Relaxed structures from a DFT study of Mo(CH3NCH2)(N(CH3)2) adsorbed on Si-terminated hexagonal MoSi2(10-11)

They can include metastable forms and reference structures, such as a clean host or a free molecule. Learned potentials proposed many of the starting structures, and made any amorphous part.

A slab (C4H11Mo19N2Si42), relaxed in rev-vdW-DF2 with the first 27 atoms held:
78
Lattice="10.3614 0 0 -1.1248 10.3002 0 0 0 25" pbc="T T F"
Si 4.466 0.665 6
Si 9.451 2.389 6.018
Si 7.545 4.098 6
Si 2.169 5.822 6.018
Si 0.262 7.532 6
Si 5.248 9.255 6.018
Si 1.502 1.751 6.596
Si 4.58 5.184 6.596
Si 7.659 8.617 6.596
Si 7.383 1.099 7.139
Mo 5.476 2.832 7.148
Si 0.1 4.532 7.139
Mo 8.555 6.265 7.148
Si 3.179 7.965 7.139
Mo 1.273 9.699 7.148
Mo 9.818 0.487 7.717
Mo 2.536 3.92 7.717
Mo 5.614 7.354 7.717
Si 3.408 1.566 8.296
Mo 8.417 3.292 8.287
Si 6.487 4.999 8.296
Mo 1.134 6.726 8.287
Si -0.796 8.433 8.296
Mo 4.213 10.159 8.287
Si 0.491 2.657 8.839
Si 3.57 6.09 8.839
Si 6.649 9.524 8.839
Si 1.383 0.374 9.393
Si 6.368 2.091 9.411
Si 4.468 3.8 9.369
Si 9.454 5.553 9.434
Si 7.549 7.24 9.37
Si 2.148 8.983 9.42
Si 8.774 1.465 10.062
Si 1.486 4.913 10.074
Si 4.551 8.336 10.08
Mo 2.339 2.536 10.546
Si 7.371 4.282 10.543
Mo 5.402 5.977 10.525
Mo 8.517 9.418 10.468
Si 4.311 0.807 10.557
Si 0.073 7.684 10.602
Mo 9.753 3.609 11.136
Mo 2.488 7.063 11.104
Mo 6.737 0.163 11.189
Mo 5.302 3.004 11.57
Mo 8.337 6.511 11.616
Mo 1.079 9.934 11.638
Si 0.292 1.256 11.828
Si 6.448 8.109 11.811
Si 3.474 4.661 11.885
Si 7.692 2.422 12.2
Si 3.461 9.262 12.265
Si 0.348 5.944 12.416
Si 1.336 3.697 12.633
Si 3.393 1.727 12.797
Si 6.428 5.077 12.771
Si 9.394 8.617 12.815
Si 7.64 10.261 12.821
Si 4.316 6.857 12.892
Mo 2.286 5.717 13.868
N 1.793 3.533 14.377
C 2.817 2.46 14.535
H 2.362 1.622 15.092
H 3.691 2.825 15.101
H -0.047 4.227 15.175
H 0.277 2.492 15.447
C 0.738 3.494 15.413
H -0.087 6.839 15.414
N 2.026 6.809 15.496
H 4.089 6.969 15.937
C 0.736 7.223 16.03
H 0.662 8.328 16.044
C 3.119 7.311 16.32
H 3.12 8.419 16.323
H 1.169 3.733 16.398
H 0.607 6.864 17.07
H 3.01 6.973 17.369

A slab (C4H11Mo19N2Si42), relaxed in rev-vdW-DF2 with the first 27 atoms held:
78
Lattice="10.3614 0 0 -1.1248 10.3002 0 0 0 25" pbc="T T F"
Si 4.466 0.665 6
Si 9.451 2.389 6.018
Si 7.545 4.098 6
Si 2.169 5.822 6.018
Si 0.262 7.532 6
Si 5.248 9.255 6.018
Si 1.502 1.751 6.596
Si 4.58 5.184 6.596
Si 7.659 8.617 6.596
Si 7.383 1.099 7.139
Mo 5.476 2.832 7.148
Si 0.1 4.532 7.139
Mo 8.555 6.265 7.148
Si 3.179 7.965 7.139
Mo 1.273 9.699 7.148
Mo 9.818 0.487 7.717
Mo 2.536 3.92 7.717
Mo 5.614 7.354 7.717
Si 3.408 1.566 8.296
Mo 8.417 3.292 8.287
Si 6.487 4.999 8.296
Mo 1.134 6.726 8.287
Si -0.796 8.433 8.296
Mo 4.213 10.159 8.287
Si 0.491 2.657 8.839
Si 3.57 6.09 8.839
Si 6.649 9.524 8.839
Si 1.383 0.374 9.393
Si 6.368 2.091 9.411
Si 4.468 3.8 9.369
Si 9.454 5.553 9.434
Si 7.549 7.24 9.37
Si 2.148 8.982 9.42
Si 8.774 1.465 10.062
Si 1.486 4.914 10.074
Si 4.551 8.336 10.08
Mo 2.339 2.536 10.546
Si 7.37 4.282 10.543
Mo 5.402 5.978 10.524
Mo 8.517 9.418 10.468
Si 4.31 0.807 10.557
Si 0.073 7.684 10.603
Mo 9.752 3.609 11.135
Mo 2.488 7.062 11.106
Mo 6.738 0.163 11.19
Mo 5.303 3.004 11.57
Mo 8.337 6.511 11.616
Mo 1.079 9.934 11.637
Si 0.292 1.256 11.828
Si 6.449 8.11 11.81
Si 3.475 4.659 11.888
Si 7.692 2.422 12.2
Si 3.462 9.262 12.265
Si 0.349 5.946 12.42
Si 1.334 3.698 12.632
Si 3.392 1.728 12.797
Si 6.425 5.08 12.773
Si 9.394 8.618 12.816
Si 7.64 10.262 12.821
Si 4.319 6.856 12.892
Mo 2.287 5.715 13.868
N 1.789 3.532 14.375
C 2.816 2.461 14.534
H 2.362 1.623 15.092
H 3.689 2.828 15.1
H -0.051 4.226 15.175
H 0.268 2.487 15.435
C 0.732 3.488 15.409
H -0.071 6.891 15.423
N 2.037 6.774 15.519
H 4.104 6.83 15.972
C 0.761 7.21 16.065
H 0.731 8.315 16.136
H 1.162 3.719 16.396
C 3.145 7.19 16.37
H 3.191 8.295 16.43
H 0.606 6.805 17.085
H 3.019 6.803 17.4

A slab (C4H11Mo19N2Si42), relaxed in rev-vdW-DF2 with the first 27 atoms held:
78
Lattice="10.3614 0 0 -1.1248 10.3002 0 0 0 25" pbc="T T F"
Si 4.466 0.665 6
Si 9.451 2.389 6.018
Si 7.545 4.098 6
Si 2.169 5.822 6.018
Si 0.262 7.532 6
Si 5.248 9.255 6.018
Si 1.502 1.751 6.596
Si 4.58 5.184 6.596
Si 7.659 8.617 6.596
Si 7.383 1.099 7.139
Mo 5.476 2.832 7.148
Si 0.1 4.532 7.139
Mo 8.555 6.265 7.148
Si 3.179 7.965 7.139
Mo 1.273 9.699 7.148
Mo 9.818 0.487 7.717
Mo 2.536 3.92 7.717
Mo 5.614 7.354 7.717
Si 3.408 1.566 8.296
Mo 8.417 3.292 8.287
Si 6.487 4.999 8.296
Mo 1.134 6.726 8.287
Si -0.796 8.433 8.296
Mo 4.213 10.159 8.287
Si 0.491 2.657 8.839
Si 3.57 6.09 8.839
Si 6.649 9.524 8.839
Si 1.383 0.374 9.393
Si 6.368 2.091 9.411
Si 4.468 3.8 9.369
Si 9.454 5.553 9.434
Si 7.549 7.24 9.37
Si 2.148 8.982 9.42
Si 8.774 1.465 10.062
Si 1.486 4.914 10.074
Si 4.551 8.336 10.08
Mo 2.339 2.536 10.546
Si 7.371 4.282 10.543
Mo 5.402 5.977 10.524
Mo 8.517 9.418 10.468
Si 4.311 0.807 10.557
Si 0.073 7.684 10.602
Mo 9.753 3.609 11.136
Mo 2.488 7.062 11.105
Mo 6.737 0.163 11.189
Mo 5.302 3.004 11.57
Mo 8.337 6.511 11.616
Mo 1.079 9.934 11.638
Si 0.292 1.256 11.828
Si 6.447 8.109 11.812
Si 3.475 4.66 11.886
Si 7.692 2.422 12.2
Si 3.462 9.263 12.265
Si 0.349 5.945 12.419
Si 1.335 3.698 12.632
Si 3.393 1.728 12.797
Si 6.428 5.077 12.771
Si 9.394 8.618 12.816
Si 7.639 10.261 12.82
Si 4.318 6.858 12.89
Mo 2.288 5.716 13.868
N 1.791 3.534 14.376
C 2.816 2.461 14.534
H 2.36 1.623 15.091
H 3.689 2.826 15.101
H -0.047 4.231 15.174
H 0.272 2.494 15.443
C 0.736 3.495 15.411
H -0.07 6.878 15.417
N 2.04 6.798 15.504
H 4.107 6.901 15.949
C 0.76 7.234 16.041
H 0.712 8.34 16.071
C 3.144 7.26 16.337
H 1.167 3.731 16.397
H 3.173 8.367 16.359
H 0.619 6.864 17.076
H 3.026 6.906 17.379

A slab (C4H11Mo19N2Si42), relaxed in rev-vdW-DF2 with the first 27 atoms held:
78
Lattice="10.3614 0 0 -1.1248 10.3002 0 0 0 25" pbc="T T F"
Si 4.466 0.665 6
Si 9.451 2.389 6.018
Si 7.545 4.098 6
Si 2.169 5.822 6.018
Si 0.262 7.532 6
Si 5.248 9.255 6.018
Si 1.502 1.751 6.596
Si 4.58 5.184 6.596
Si 7.659 8.617 6.596
Si 7.383 1.099 7.139
Mo 5.476 2.832 7.148
Si 0.1 4.532 7.139
Mo 8.555 6.265 7.148
Si 3.179 7.965 7.139
Mo 1.273 9.699 7.148
Mo 9.818 0.487 7.717
Mo 2.536 3.92 7.717
Mo 5.614 7.354 7.717
Si 3.408 1.566 8.296
Mo 8.417 3.292 8.287
Si 6.487 4.999 8.296
Mo 1.134 6.726 8.287
Si -0.796 8.433 8.296
Mo 4.213 10.159 8.287
Si 0.491 2.657 8.839
Si 3.57 6.09 8.839
Si 6.649 9.524 8.839
Si 1.393 0.379 9.362
Si 6.354 2.107 9.423
Si 4.464 3.802 9.384
Si 9.451 5.524 9.422
Si 7.563 7.229 9.356
Si 2.165 8.978 9.435
Si 8.761 1.475 10.073
Si 1.496 4.92 10.087
Si 4.556 8.335 10.072
Mo 2.354 2.561 10.466
Mo 5.424 5.989 10.482
Mo 8.483 9.414 10.518
Si 4.263 0.818 10.621
Si 7.368 4.245 10.585
Si 0.103 7.696 10.553
Mo 6.684 0.182 11.101
Mo 9.8 3.612 11.183
Mo 2.529 7.056 11.216
Mo 5.267 3.058 11.63
Mo 8.368 6.456 11.586
Mo 1.036 9.943 11.588
Si 6.524 8.136 11.749
Si 0.279 1.253 11.825
Si 3.39 4.697 11.844
Si 7.68 2.348 12.243
Si 0.4 5.847 12.24
Si 3.416 9.302 12.374
Si 3.182 1.746 12.804
Si 1.463 3.423 12.819
Si 6.349 5.158 12.781
Si 4.574 6.917 12.789
Si -0.875 8.537 12.762
Si 7.428 10.289 12.879
Mo 5.748 8.799 14.034
H 5.732 1.131 14.157
N 3.708 9.479 14.211
C 5.714 0.181 14.696
H 2.431 7.877 14.727
C 2.787 8.826 15.153
H 1.919 9.484 15.326
N 6.664 8.132 15.62
H 5.785 6.209 15.651
H 5.708 0.27 15.791
H 7.673 9.958 15.993
H 7.524 6.247 16.052
H 3.302 8.629 16.107
C 6.563 6.783 16.167
H 8.658 8.489 16.237
C 7.647 8.924 16.357
H 6.321 6.828 17.246
H 7.401 8.93 17.436

A slab (C4H11Mo19N2Si42), relaxed in rev-vdW-DF2 with the first 27 atoms held:
78
Lattice="10.3614 0 0 -1.1248 10.3002 0 0 0 25" pbc="T T F"
Si 4.466 0.665 6
Si 9.451 2.389 6.018
Si 7.545 4.098 6
Si 2.169 5.822 6.018
Si 0.262 7.532 6
Si 5.248 9.255 6.018
Si 1.502 1.751 6.596
Si 4.58 5.184 6.596
Si 7.659 8.617 6.596
Si 7.383 1.099 7.139
Mo 5.476 2.832 7.148
Si 0.1 4.532 7.139
Mo 8.555 6.265 7.148
Si 3.179 7.965 7.139
Mo 1.273 9.699 7.148
Mo 9.818 0.487 7.717
Mo 2.536 3.92 7.717
Mo 5.614 7.354 7.717
Si 3.408 1.566 8.296
Mo 8.417 3.292 8.287
Si 6.487 4.999 8.296
Mo 1.134 6.726 8.287
Si -0.796 8.433 8.296
Mo 4.213 10.159 8.287
Si 0.491 2.657 8.839
Si 3.57 6.09 8.839
Si 6.649 9.524 8.839
Si 7.535 7.239 9.348
Si 1.391 0.373 9.372
Si 6.369 2.095 9.418
Si 4.481 3.799 9.37
Si 9.435 5.54 9.41
Si 2.153 8.963 9.424
Si 8.771 1.484 10.086
Si 1.481 4.903 10.056
Si 4.553 8.336 10.078
Mo 2.36 2.564 10.499
Mo 5.436 5.977 10.486
Mo 8.494 9.419 10.491
Si 4.267 0.844 10.587
Si 7.344 4.231 10.605
Si 0.072 7.676 10.591
Mo 6.696 0.199 11.168
Mo 9.806 3.635 11.163
Mo 2.516 7.029 11.202
Mo 5.268 3.049 11.628
Mo 8.32 6.47 11.595
Mo 1.054 9.894 11.599
Si 3.398 4.709 11.728
Si 6.466 8.17 11.827
Si 0.26 1.192 11.883
Si 3.447 9.325 12.231
Si 7.683 2.284 12.316
Si 0.309 5.831 12.331
Si 1.376 3.252 12.817
Si 6.134 5.186 12.833
Si 4.57 6.98 12.834
Si 9.387 8.575 12.792
Si 3.234 1.671 12.876
Si 7.617 10.28 12.892
Mo 8.481 4.392 13.442
N 0.107 5.303 14.116
C 1.134 4.287 14.431
H 2.082 4.774 14.73
H 9.479 6.949 15.017
H 9.123 2.052 15.165
C -0.036 6.275 15.214
H 0.807 3.635 15.261
N 8.056 3.87 15.274
H 0.881 6.881 15.312
H 7.032 5.657 15.73
C 8.47 2.605 15.857
H 7.587 1.97 16.064
C 7.263 4.683 16.181
H -0.214 5.735 16.158
H 6.307 4.175 16.414
H 9.009 2.766 16.81
H 7.803 4.85 17.133
